Relaxed structures from a DFT study of Al at the Σ9 (221)[1-10] symmetric tilt grain boundary in fcc Ir

They can include metastable forms and reference structures, such as a clean host or a free molecule. Learned potentials proposed many of the starting structures, and made any amorphous part.

A periodic cell (AlIr151), relaxed in r2SCAN with the first 24 atoms held:
152
Lattice="5.4376 8.1564 0 -5.4376 8.1564 0 0 0 24.9579" pbc="T T T"
Ir -3.399 6.175 0.545
Ir -0.68 6.175 0.545
Ir 2.039 6.175 0.545
Ir -0.68 14.331 0.545
Ir -4.758 8.354 1.165
Ir -2.039 8.355 1.165
Ir 0.68 8.355 1.165
Ir 3.399 8.355 1.165
Ir -0.68 2.534 1.722
Ir -3.399 10.689 1.722
Ir -0.68 10.69 1.722
Ir 2.039 10.69 1.722
Ir -2.039 6.612 23.236
Ir 0.68 6.612 23.236
Ir 3.399 6.612 23.236
Ir 0.68 14.768 23.236
Ir -0.68 4.277 23.792
Ir 2.039 4.277 23.792
Ir -0.68 12.433 23.792
Ir 2.039 12.433 23.792
Ir 0.68 2.096 24.413
Ir -2.039 10.253 24.413
Ir 0.68 10.253 24.413
Ir 3.399 10.253 24.413
Ir -2.04 4.755 2.402
Ir 0.68 4.757 2.402
Ir -2.04 12.91 2.403
Ir 0.679 12.913 2.402
Ir -3.397 7.02 3.056
Ir -0.681 7.02 3.057
Ir 2.039 7.019 3.056
Ir -0.68 15.176 3.056
Ir 0.679 1.139 3.674
Ir -2.04 9.293 3.69
Ir 0.68 9.296 3.674
Ir 3.399 9.294 3.679
Ir -0.679 3.393 4.304
Ir 2.036 3.393 4.303
Ir 2.037 11.55 4.305
Ir -0.678 11.55 4.303
Ir -2.04 5.658 4.974
Ir 0.679 5.66 4.972
Ir 3.397 5.659 4.98
Ir 0.678 13.816 4.972
Ir -3.405 7.94 5.609
Ir -0.673 7.941 5.609
Ir 2.04 7.947 5.599
Ir 4.758 7.947 5.6
Ir 0.683 2.037 6.239
Ir -2.039 10.186 6.226
Ir 0.676 10.193 6.24
Ir 3.398 10.192 6.239
Ir -0.678 4.282 6.876
Ir 2.045 4.276 6.885
Ir -0.687 12.433 6.885
Ir 2.037 12.438 6.875
Ir -2.038 6.572 7.503
Ir 0.678 6.568 7.495
Ir 3.4 6.561 7.508
Ir 0.683 14.725 7.496
Ir -3.398 8.84 8.178
Ir -0.68 8.84 8.178
Ir 2.039 8.833 8.174
Ir 4.757 8.834 8.175
Ir 0.684 2.935 8.805
Ir -2.04 11.091 8.834
Ir 0.674 11.092 8.805
Ir 3.398 11.087 8.805
Ir -3.397 5.213 9.417
Ir -0.682 5.213 9.416
Ir 2.041 5.209 9.422
Ir -0.683 13.364 9.424
Ir -4.753 7.471 10.071
Ir -2.04 7.477 10.071
Ir 0.674 7.471 10.069
Ir 3.398 7.455 10.082
Ir -0.673 1.529 10.764
Ir -3.41 9.711 10.769
Ir -0.668 9.709 10.772
Ir 2.034 9.684 10.765
Ir -2.039 3.883 11.319
Ir 0.655 3.864 11.295
Ir 0.704 12.021 11.295
Al -2.039 12.081 11.385
Ir -3.402 6.055 11.926
Ir -0.677 6.055 11.925
Ir 2.047 6.051 11.934
Ir -0.689 14.209 11.935
Ir 0.681 1.982 13.029
Ir -2.039 10.131 12.998
Ir 0.679 10.139 13.029
Ir 3.399 10.137 13.025
Ir -3.409 7.948 13.641
Ir -0.671 7.948 13.641
Ir 2.042 7.967 13.648
Ir 4.754 7.967 13.649
Ir -2.041 5.622 14.192
Ir 0.679 5.628 14.2
Ir 3.396 5.635 14.207
Ir 0.677 13.783 14.198
Ir -0.679 3.402 14.881
Ir 2.043 3.405 14.871
Ir -0.687 11.562 14.871
Ir 2.035 11.559 14.882
Ir 0.686 1.137 15.538
Ir -2.04 9.29 15.526
Ir 0.672 9.294 15.537
Ir 3.398 9.295 15.534
Ir -3.398 7.016 16.155
Ir -0.681 7.016 16.155
Ir 2.037 7.019 16.158
Ir -0.678 15.175 16.157
Ir -2.04 4.761 16.782
Ir 0.68 4.761 16.782
Ir -2.039 12.919 16.781
Ir 0.678 12.917 16.782
Ir -0.68 2.492 17.451
Ir 2.039 10.648 17.451
Ir -3.398 10.653 17.451
Ir -0.681 10.653 17.451
Ir -4.757 8.365 18.081
Ir -2.04 8.366 18.075
Ir 0.677 8.365 18.081
Ir 3.398 8.365 18.082
Ir -3.399 6.118 18.717
Ir -0.68 6.118 18.717
Ir 2.039 6.119 18.718
Ir -0.68 14.275 18.717
Ir -2.039 3.873 19.354
Ir 0.68 3.874 19.355
Ir -2.039 12.03 19.355
Ir 0.679 12.031 19.355
Ir -0.68 1.587 19.981
Ir -3.399 9.745 19.98
Ir -0.681 9.745 19.98
Ir 2.038 9.744 19.981
Ir -4.758 7.476 20.652
Ir -2.04 7.476 20.651
Ir 0.679 7.476 20.652
Ir 3.398 7.476 20.653
Ir -3.399 5.22 21.278
Ir -0.681 5.22 21.278
Ir 2.038 5.221 21.28
Ir -0.68 13.377 21.28
Ir 0.68 2.945 21.901
Ir -2.039 11.101 21.901
Ir 0.68 11.101 21.9
Ir 3.399 11.101 21.901
Ir -3.398 8.836 22.552
Ir -0.679 8.836 22.552
Ir 2.04 8.836 22.554
Ir 4.759 8.836 22.554

A periodic cell (AlIr151), relaxed in r2SCAN with the first 24 atoms held:
152
Lattice="5.4376 8.1564 0 -5.4376 8.1564 0 0 0 24.9579" pbc="T T T"
Ir -3.399 6.175 0.545
Ir -0.68 6.175 0.545
Ir 2.039 6.175 0.545
Ir -0.68 14.331 0.545
Ir -4.758 8.354 1.165
Ir -2.039 8.355 1.165
Ir 0.68 8.355 1.165
Ir 3.399 8.355 1.165
Ir -0.68 2.534 1.722
Ir -3.399 10.689 1.722
Ir -0.68 10.69 1.722
Ir 2.039 10.69 1.722
Ir -2.039 6.612 23.236
Ir 0.68 6.612 23.236
Ir 3.399 6.612 23.236
Ir 0.68 14.768 23.236
Ir -0.68 4.277 23.792
Ir 2.039 4.277 23.792
Ir -0.68 12.433 23.792
Ir 2.039 12.433 23.792
Ir 0.68 2.096 24.413
Ir -2.039 10.253 24.413
Ir 0.68 10.253 24.413
Ir 3.399 10.253 24.413
Ir -2.039 4.754 2.401
Ir 0.68 4.753 2.397
Ir -2.039 12.912 2.404
Ir 0.68 12.91 2.397
Ir -3.406 7.014 3.06
Ir -0.671 7.014 3.059
Ir 2.04 7.021 3.054
Ir -0.679 15.177 3.054
Ir 0.681 1.139 3.68
Ir -2.039 9.295 3.671
Ir 0.678 9.296 3.679
Ir 3.398 9.294 3.677
Ir -0.678 3.393 4.306
Ir 2.04 3.395 4.305
Ir 2.038 11.55 4.307
Ir -0.681 11.551 4.305
Ir -2.039 5.664 4.977
Ir 0.674 5.663 4.965
Ir 3.398 5.655 4.976
Ir 0.685 13.819 4.964
Ir -3.394 7.947 5.603
Ir -0.683 7.947 5.603
Ir 2.037 7.943 5.604
Ir 4.76 7.942 5.605
Ir 0.69 2.037 6.245
Ir -2.038 10.201 6.243
Ir 0.67 10.193 6.244
Ir 3.399 10.188 6.242
Ir -0.677 4.277 6.875
Ir 2.039 4.281 6.885
Ir -0.678 12.438 6.883
Ir 2.037 12.434 6.876
Ir -2.039 6.567 7.504
Ir 0.684 6.55 7.497
Ir 3.4 6.554 7.503
Ir 0.677 14.707 7.498
Ir -3.389 8.849 8.172
Ir -0.687 8.846 8.171
Ir 2.035 8.827 8.175
Ir 4.764 8.827 8.175
Ir 0.676 2.926 8.803
Ir 0.684 11.083 8.802
Ir 3.399 11.085 8.802
Al -2.038 11.062 8.875
Ir -3.404 5.208 9.417
Ir -0.675 5.208 9.418
Ir 2.038 5.197 9.415
Ir -0.68 13.353 9.413
Ir -4.756 7.474 10.073
Ir -2.039 7.477 10.069
Ir 0.678 7.473 10.072
Ir 3.399 7.468 10.068
Ir -0.681 1.528 10.768
Ir -3.397 9.672 10.765
Ir -0.681 9.672 10.764
Ir 2.04 9.685 10.767
Ir -2.039 3.874 11.3
Ir 0.69 3.873 11.303
Ir -2.039 12.024 11.306
Ir 0.67 12.029 11.302
Ir -3.401 6.05 11.93
Ir -0.678 6.05 11.93
Ir 2.044 6.053 11.931
Ir -0.685 14.21 11.93
Ir 0.68 1.995 13.028
Ir -2.038 10.139 13.015
Ir 3.4 10.148 13.025
Ir 0.681 10.152 13.027
Ir -3.399 7.962 13.636
Ir -0.679 7.962 13.636
Ir 2.039 7.967 13.634
Ir 4.758 7.967 13.635
Ir -2.041 5.628 14.197
Ir 0.679 5.628 14.199
Ir 3.396 5.635 14.205
Ir 0.676 13.783 14.198
Ir -0.679 3.405 14.882
Ir 2.039 3.406 14.881
Ir -0.682 11.563 14.881
Ir 2.036 11.562 14.882
Ir 0.68 1.138 15.533
Ir -2.04 9.295 15.527
Ir 0.678 9.294 15.532
Ir 3.398 9.294 15.531
Ir -3.398 7.021 16.155
Ir -0.68 7.021 16.154
Ir 2.038 7.022 16.155
Ir -0.679 15.178 16.155
Ir -2.039 4.764 16.781
Ir 0.679 4.765 16.783
Ir -2.039 12.921 16.783
Ir 0.68 12.922 16.783
Ir -0.68 2.495 17.452
Ir -3.399 10.651 17.453
Ir -0.68 10.652 17.452
Ir 2.039 10.651 17.452
Ir -4.758 8.366 18.08
Ir -2.04 8.367 18.078
Ir 0.679 8.366 18.08
Ir 3.398 8.366 18.08
Ir -3.399 6.12 18.716
Ir -0.679 6.12 18.716
Ir 2.039 6.12 18.717
Ir -0.68 14.277 18.717
Ir -2.039 3.874 19.354
Ir 0.68 3.874 19.354
Ir -2.039 12.03 19.354
Ir 0.68 12.031 19.353
Ir -0.68 1.589 19.981
Ir -3.399 9.745 19.981
Ir -0.68 9.745 19.981
Ir 2.039 9.745 19.981
Ir -4.758 7.477 20.653
Ir -2.04 7.477 20.651
Ir 0.679 7.477 20.652
Ir 3.398 7.477 20.652
Ir -3.399 5.221 21.279
Ir -0.68 5.221 21.278
Ir 2.039 5.221 21.278
Ir -0.68 13.377 21.279
Ir 0.68 2.946 21.901
Ir -2.039 11.102 21.901
Ir 0.68 11.102 21.9
Ir 3.399 11.102 21.901
Ir -3.397 8.837 22.554
Ir -0.679 8.837 22.553
Ir 2.04 8.837 22.553
Ir 4.759 8.837 22.553

A periodic cell (AlIr151), relaxed in r2SCAN with the first 24 atoms held:
152
Lattice="5.4376 8.1564 0 -5.4376 8.1564 0 0 0 24.9579" pbc="T T T"
Ir -3.399 6.175 0.545
Ir -0.68 6.175 0.545
Ir 2.039 6.175 0.545
Ir -0.68 14.331 0.545
Ir -4.758 8.354 1.165
Ir -2.039 8.355 1.165
Ir 0.68 8.355 1.165
Ir 3.399 8.355 1.165
Ir -0.68 2.534 1.722
Ir -3.399 10.689 1.722
Ir -0.68 10.69 1.722
Ir 2.039 10.69 1.722
Ir -2.039 6.612 23.236
Ir 0.68 6.612 23.236
Ir 3.399 6.612 23.236
Ir 0.68 14.768 23.236
Ir -0.68 4.277 23.792
Ir 2.039 4.277 23.792
Ir -0.68 12.433 23.792
Ir 2.039 12.433 23.792
Ir 0.68 2.096 24.413
Ir -2.039 10.253 24.413
Ir 0.68 10.253 24.413
Ir 3.399 10.253 24.413
Ir -2.039 4.755 2.405
Ir 0.679 4.754 2.404
Ir -2.04 12.913 2.421
Ir 0.68 12.912 2.404
Ir -3.399 7.021 3.056
Ir -0.679 7.021 3.056
Ir 2.038 7.02 3.055
Ir -0.679 15.177 3.055
Ir 0.679 1.137 3.675
Ir -2.039 9.294 3.678
Ir 0.681 9.293 3.675
Ir 3.398 9.293 3.683
Ir -0.682 3.392 4.305
Ir 2.03 3.386 4.311
Ir -0.672 11.542 4.311
Ir 2.041 11.549 4.305
Ir -2.04 5.661 4.976
Ir 0.68 5.664 4.977
Ir 3.398 5.655 4.96
Ir 0.678 13.821 4.978
Ir -3.399 7.947 5.605
Ir -0.678 7.947 5.604
Ir 2.042 7.945 5.607
Ir 4.756 7.945 5.607
Ir 0.684 2.034 6.234
Ir -2.038 10.195 6.24
Ir 0.677 10.191 6.233
Ir 3.399 10.187 6.241
Ir -0.678 4.276 6.878
Ir 2.042 4.285 6.88
Ir -0.682 12.441 6.88
Ir 2.037 12.433 6.878
Ir -2.038 6.56 7.505
Ir 0.686 6.567 7.509
Ir 3.399 6.569 7.505
Ir 0.675 14.723 7.509
Ir -3.399 8.834 8.172
Ir -0.679 8.834 8.172
Ir 2.043 8.821 8.193
Ir 4.755 8.822 8.192
Ir 0.678 2.924 8.797
Ir -2.039 11.085 8.801
Ir 0.681 11.08 8.796
Ir 3.398 11.071 8.807
Ir -3.401 5.201 9.425
Ir -0.676 5.201 9.425
Ir 2.049 5.227 9.418
Ir -0.688 13.382 9.419
Ir -4.72 7.466 10.072
Ir -2.039 7.47 10.079
Ir 0.642 7.464 10.072
Al 3.399 7.493 10.175
Ir -0.686 1.546 10.752
Ir -3.404 9.691 10.757
Ir -0.671 9.693 10.756
Ir 2.047 9.704 10.753
Ir -2.039 3.877 11.31
Ir 0.685 3.874 11.303
Ir -2.039 12.044 11.3
Ir 0.675 12.03 11.303
Ir -3.406 6.049 11.938
Ir -0.672 6.048 11.939
Ir 2.045 6.031 11.938
Ir -0.686 14.187 11.939
Ir 0.683 1.987 13.024
Ir -2.038 10.145 13.017
Ir 0.679 10.144 13.025
Ir 3.4 10.146 13.025
Ir -3.401 7.966 13.635
Ir -0.679 7.965 13.636
Ir 2.041 7.967 13.634
Ir 4.755 7.966 13.635
Ir -2.041 5.632 14.206
Ir 0.68 5.638 14.21
Ir 3.397 5.628 14.201
Ir 0.676 13.795 14.21
Ir -0.681 3.405 14.88
Ir 2.037 3.405 14.88
Ir -0.68 11.561 14.88
Ir 2.038 11.561 14.88
Ir 0.678 1.14 15.533
Ir -2.04 9.296 15.529
Ir 0.679 9.295 15.534
Ir 3.398 9.297 15.533
Ir -3.399 7.021 16.155
Ir -0.68 7.022 16.155
Ir 2.039 7.025 16.156
Ir -0.681 15.181 16.156
Ir -2.039 4.764 16.783
Ir 0.68 4.765 16.782
Ir -2.039 12.921 16.781
Ir 0.68 12.921 16.782
Ir -0.68 2.496 17.454
Ir -3.398 10.653 17.452
Ir -0.681 10.653 17.453
Ir 2.039 10.653 17.454
Ir -4.759 8.368 18.081
Ir -2.04 8.366 18.078
Ir 0.679 8.367 18.081
Ir 3.398 8.368 18.082
Ir -3.399 6.122 18.717
Ir -0.68 6.121 18.716
Ir 2.039 6.122 18.717
Ir -0.681 14.278 18.717
Ir -2.039 3.875 19.355
Ir 0.679 3.875 19.353
Ir -2.039 12.03 19.353
Ir 0.68 12.032 19.353
Ir -0.68 1.59 19.981
Ir -3.399 9.746 19.98
Ir -0.68 9.746 19.981
Ir 2.038 9.746 19.982
Ir -4.758 7.478 20.652
Ir -2.04 7.478 20.652
Ir 0.679 7.478 20.652
Ir 3.398 7.478 20.653
Ir -3.4 5.221 21.278
Ir -0.68 5.222 21.279
Ir 2.038 5.221 21.278
Ir -0.68 13.377 21.278
Ir 0.68 2.946 21.902
Ir -2.039 11.102 21.901
Ir 0.68 11.102 21.902
Ir 3.399 11.102 21.902
Ir -3.398 8.837 22.553
Ir -0.679 8.837 22.553
Ir 2.04 8.837 22.554
Ir 4.759 8.836 22.553

A periodic cell (AlIr151), relaxed in r2SCAN with the first 24 atoms held:
152
Lattice="5.4376 8.1564 0 -5.4376 8.1564 0 0 0 24.9579" pbc="T T T"
Ir -3.399 6.175 0.545
Ir -0.68 6.175 0.545
Ir 2.039 6.175 0.545
Ir -0.68 14.331 0.545
Ir -4.758 8.354 1.165
Ir -2.039 8.355 1.165
Ir 0.68 8.355 1.165
Ir 3.399 8.355 1.165
Ir -0.68 2.534 1.722
Ir -3.399 10.689 1.722
Ir -0.68 10.69 1.722
Ir 2.039 10.69 1.722
Ir -2.039 6.612 23.236
Ir 0.68 6.612 23.236
Ir 3.399 6.612 23.236
Ir 0.68 14.768 23.236
Ir -0.68 4.277 23.792
Ir 2.039 4.277 23.792
Ir -0.68 12.433 23.792
Ir 2.039 12.433 23.792
Ir 0.68 2.096 24.413
Ir -2.039 10.253 24.413
Ir 0.68 10.253 24.413
Ir 3.399 10.253 24.413
Ir -2.041 4.756 2.403
Ir 0.68 4.756 2.403
Ir -2.041 12.914 2.402
Ir 0.68 12.914 2.401
Ir -3.398 7.021 3.054
Ir -0.68 7.02 3.056
Ir 2.039 7.021 3.054
Ir -0.68 15.177 3.06
Ir 0.678 1.143 3.676
Ir -2.043 9.294 3.684
Ir 0.682 9.293 3.683
Ir 3.4 9.299 3.676
Ir -0.681 3.397 4.305
Ir 2.039 3.399 4.309
Ir -0.681 11.548 4.292
Ir 2.037 11.556 4.308
Ir -2.041 5.664 4.977
Ir 0.68 5.665 4.977
Ir 3.401 5.667 4.977
Ir 0.677 13.823 4.977
Ir -3.39 7.956 5.591
Ir -0.679 7.954 5.605
Ir 2.032 7.957 5.591
Ir 4.758 7.951 5.602
Ir 0.682 2.039 6.245
Ir -2.036 10.201 6.243
Ir 0.677 10.2 6.242
Ir 3.396 10.195 6.243
Ir -0.679 4.286 6.88
Ir 2.047 4.288 6.882
Ir 2.031 12.444 6.882
Ir -0.68 12.45 6.892
Ir -2.04 6.571 7.502
Ir 0.682 6.57 7.501
Ir 3.397 6.577 7.512
Ir 0.683 14.733 7.511
Ir -3.404 8.829 8.168
Ir -0.68 8.842 8.176
Ir 2.042 8.829 8.168
Ir 4.757 8.831 8.177
Ir 0.685 2.932 8.812
Ir -2.035 11.105 8.81
Ir 0.677 11.103 8.809
Ir 3.393 11.089 8.811
Ir -3.399 5.214 9.422
Ir -0.68 5.211 9.422
Ir 2.038 5.214 9.423
Al -0.68 13.36 9.379
Ir -4.76 7.464 10.074
Ir -2.043 7.482 10.066
Ir 0.684 7.482 10.067
Ir 3.401 7.466 10.075
Ir -0.679 1.536 10.763
Ir -3.4 9.705 10.758
Ir -0.68 9.72 10.752
Ir 2.04 9.704 10.759
Ir -2.036 3.885 11.319
Ir 0.675 3.885 11.32
Ir 0.674 12.05 11.312
Ir -2.034 12.051 11.313
Ir -3.404 6.057 11.928
Ir -0.68 6.064 11.927
Ir 2.043 6.058 11.929
Ir -0.68 14.209 11.903
Ir 0.682 1.98 13.024
Ir -2.039 10.13 13.019
Ir 0.679 10.13 13.019
Ir 3.397 10.137 13.024
Ir -3.404 7.953 13.643
Ir -0.68 7.962 13.637
Ir 2.043 7.954 13.643
Ir 4.758 7.951 13.643
Ir -2.039 5.618 14.193
Ir 0.675 5.62 14.194
Ir 3.397 5.616 14.198
Ir 0.676 13.773 14.199
Ir -0.681 3.396 14.88
Ir 2.037 3.395 14.882
Ir -0.682 11.548 14.879
Ir 2.039 11.552 14.881
Ir 0.677 1.131 15.534
Ir -2.043 9.287 15.532
Ir 0.681 9.286 15.532
Ir 3.399 9.287 15.534
Ir -0.68 15.166 16.15
Ir -3.399 7.011 16.154
Ir -0.68 7.013 16.153
Ir 2.039 7.012 16.153
Ir -2.04 4.757 16.78
Ir 0.68 4.757 16.781
Ir -2.039 12.912 16.782
Ir 0.678 12.912 16.781
Ir -0.68 2.489 17.453
Ir -3.399 10.645 17.453
Ir -0.68 10.645 17.451
Ir 2.039 10.645 17.453
Ir -4.759 8.359 18.079
Ir -2.04 8.36 18.078
Ir 0.679 8.36 18.078
Ir 3.398 8.359 18.079
Ir -3.399 6.115 18.717
Ir -0.68 6.115 18.715
Ir 2.039 6.115 18.716
Ir -0.68 14.271 18.717
Ir -2.039 3.87 19.353
Ir 0.679 3.87 19.354
Ir -2.04 12.026 19.354
Ir 0.68 12.026 19.354
Ir -0.68 1.584 19.981
Ir -3.399 9.74 19.98
Ir -0.68 9.741 19.98
Ir 2.039 9.74 19.98
Ir -4.759 7.474 20.652
Ir -2.04 7.473 20.652
Ir 0.679 7.474 20.652
Ir 3.398 7.473 20.652
Ir -3.399 5.218 21.278
Ir -0.681 5.218 21.278
Ir 2.038 5.218 21.278
Ir -0.68 13.374 21.278
Ir 0.68 2.943 21.901
Ir -2.039 11.099 21.901
Ir 0.68 11.099 21.9
Ir 3.399 11.1 21.901
Ir -3.398 8.835 22.553
Ir -0.679 8.836 22.554
Ir 2.04 8.835 22.553
Ir 4.758 8.835 22.554

A periodic cell (AlIr151), relaxed in r2SCAN with the first 24 atoms held:
152
Lattice="5.4376 8.1564 0 -5.4376 8.1564 0 0 0 24.9579" pbc="T T T"
Ir -3.399 6.175 0.545
Ir -0.68 6.175 0.545
Ir 2.039 6.175 0.545
Ir -0.68 14.331 0.545
Ir -4.758 8.354 1.165
Ir -2.039 8.355 1.165
Ir 0.68 8.355 1.165
Ir 3.399 8.355 1.165
Ir -0.68 2.534 1.722
Ir -3.399 10.689 1.722
Ir -0.68 10.69 1.722
Ir 2.039 10.69 1.722
Ir -2.039 6.612 23.236
Ir 0.68 6.612 23.236
Ir 3.399 6.612 23.236
Ir 0.68 14.768 23.236
Ir -0.68 4.277 23.792
Ir 2.039 4.277 23.792
Ir -0.68 12.433 23.792
Ir 2.039 12.433 23.792
Ir 0.68 2.096 24.413
Ir -2.039 10.253 24.413
Ir 0.68 10.253 24.413
Ir 3.399 10.253 24.413
Ir -2.039 4.756 2.401
Ir 0.679 4.756 2.401
Ir -2.039 12.913 2.403
Ir 0.679 12.912 2.403
Ir -3.398 7.021 3.057
Ir -0.679 7.018 3.069
Ir 2.039 7.021 3.057
Ir -0.68 15.18 3.054
Ir 0.68 1.14 3.677
Ir -2.04 9.298 3.677
Ir 0.68 9.298 3.677
Ir 3.398 9.297 3.677
Ir -0.68 3.395 4.303
Ir 2.039 3.395 4.301
Ir -0.68 11.552 4.311
Ir 2.038 11.551 4.301
Ir -2.044 5.658 4.979
Ir 0.682 5.657 4.979
Ir 3.4 5.664 4.975
Ir 0.676 13.82 4.974
Ir -3.4 7.949 5.604
Ir -0.68 7.947 5.589
Ir 2.04 7.95 5.604
Ir 4.757 7.948 5.601
Ir 0.681 2.039 6.24
Ir -2.038 10.197 6.245
Ir 0.679 10.197 6.245
Ir 3.398 10.196 6.24
Ir -0.68 4.285 6.88
Ir 2.031 4.291 6.865
Ir -0.68 12.436 6.883
Ir 2.046 12.447 6.865
Ir -2.036 6.571 7.505
Ir 0.678 6.571 7.504
Ir 3.398 6.567 7.506
Ir 0.681 14.723 7.506
Ir -3.39 8.842 8.177
Ir -0.68 8.842 8.158
Ir 2.03 8.841 8.177
Ir 4.758 8.839 8.173
Ir 0.682 2.936 8.802
Ir -2.036 11.084 8.834
Ir 0.675 11.083 8.836
Ir 3.396 11.093 8.802
Ir -3.405 5.197 9.421
Ir -0.681 5.219 9.424
Ir 2.045 5.196 9.422
Ir -0.68 13.352 9.42
Ir -4.753 7.474 10.07
Ir -2.046 7.486 10.067
Ir 0.687 7.485 10.067
Ir 3.395 7.474 10.072
Ir -0.68 1.538 10.764
Al -0.68 9.645 10.776
Ir -3.415 9.689 10.757
Ir 2.057 9.689 10.757
Ir -2.046 3.889 11.316
Ir 0.684 3.888 11.315
Ir -2.033 12.048 11.331
Ir 0.672 12.047 11.329
Ir -3.406 6.06 11.935
Ir -0.68 6.081 11.925
Ir 2.044 6.059 11.936
Ir -0.68 14.228 11.933
Ir 0.687 1.988 13.024
Ir -2.037 10.137 13.011
Ir 0.678 10.138 13.011
Ir 3.395 10.144 13.024
Ir -3.397 7.965 13.639
Ir 2.036 7.966 13.637
Ir 4.757 7.968 13.643
Ir -0.68 7.962 13.658
Ir -2.038 5.626 14.194
Ir 0.674 5.627 14.196
Ir 3.398 5.623 14.201
Ir 0.677 13.78 14.202
Ir -0.681 3.402 14.882
Ir 2.031 3.407 14.886
Ir -0.682 11.55 14.864
Ir 2.044 11.563 14.886
Ir 0.682 1.135 15.533
Ir -2.037 9.29 15.532
Ir 0.676 9.291 15.532
Ir 3.395 9.292 15.534
Ir -3.399 7.018 16.155
Ir -0.68 7.013 16.164
Ir 2.039 7.018 16.154
Ir -0.68 15.173 16.155
Ir -2.043 4.758 16.778
Ir 0.683 4.758 16.779
Ir -2.038 12.918 16.784
Ir 0.678 12.917 16.783
Ir -0.68 10.649 17.448
Ir -0.68 2.492 17.454
Ir -3.398 10.649 17.455
Ir 2.038 10.649 17.455
Ir -4.758 8.363 18.081
Ir -2.04 8.363 18.083
Ir 0.679 8.363 18.083
Ir 3.397 8.363 18.08
Ir -3.398 6.118 18.717
Ir -0.68 6.116 18.716
Ir 2.038 6.118 18.717
Ir -0.68 14.274 18.718
Ir -2.039 3.872 19.355
Ir 0.679 3.872 19.355
Ir -2.04 12.028 19.355
Ir 0.679 12.028 19.354
Ir -0.68 1.587 19.981
Ir -3.399 9.744 19.982
Ir -0.68 9.743 19.98
Ir 2.039 9.744 19.982
Ir -4.759 7.475 20.653
Ir -2.042 7.475 20.653
Ir 0.681 7.475 20.653
Ir 3.398 7.476 20.653
Ir -3.399 5.219 21.28
Ir -0.68 5.219 21.277
Ir 2.038 5.22 21.28
Ir -0.68 13.376 21.279
Ir 0.68 2.944 21.901
Ir -2.039 11.101 21.901
Ir 0.681 11.1 21.901
Ir 3.399 11.101 21.901
Ir -3.398 8.836 22.553
Ir -0.679 8.837 22.553
Ir 2.04 8.837 22.553
Ir 4.758 8.836 22.554
